Relaxed crystal structures

LiSrN2 (Pnma), relaxed in r2SCAN:
{"group": "Pnma", "cell": {"a": 7.399, "b": 3.542, "c": 8.462}, "sites": [["Sr", "4c", 0.0466, 0.25, 0.6919], ["Li", "4c", 0.1805, 0.25, 0.0283], ["N", "4c", 0.7148, 0.25, 0.0962], ["N", "4c", 0.7003, 0.25, 0.2544]]}

SrThN4 (C2/m), relaxed in r2SCAN:
{"group": "C2/m", "cell": {"a": 7.187, "b": 3.706, "c": 7.272, "beta": 118.55}, "sites": [["Th", "2a", 0, 0, 0], ["Sr", "2d", 0, 0.5, 0.5], ["N", "4i", 0.7983, 0, 0.1793], ["N", "4i", 0.6812, 0, 0.2763]]}

SrN (Cmce), relaxed in r2SCAN:
{"group": "Cmce", "cell": {"a": 6.55, "b": 6.823, "c": 6.427}, "sites": [["Sr", "8e", 0.25, 0.3435, 0.25], ["N", "8f", 0, 0.0889, 0.0705]]}

SrN (Immm), relaxed in r2SCAN:
{"group": "Immm", "cell": {"a": 3.894, "b": 6.556, "c": 5.658}, "sites": [["Sr", "4g", 0, 0.259, 0], ["N", "4i", 0, 0, 0.3636]]}
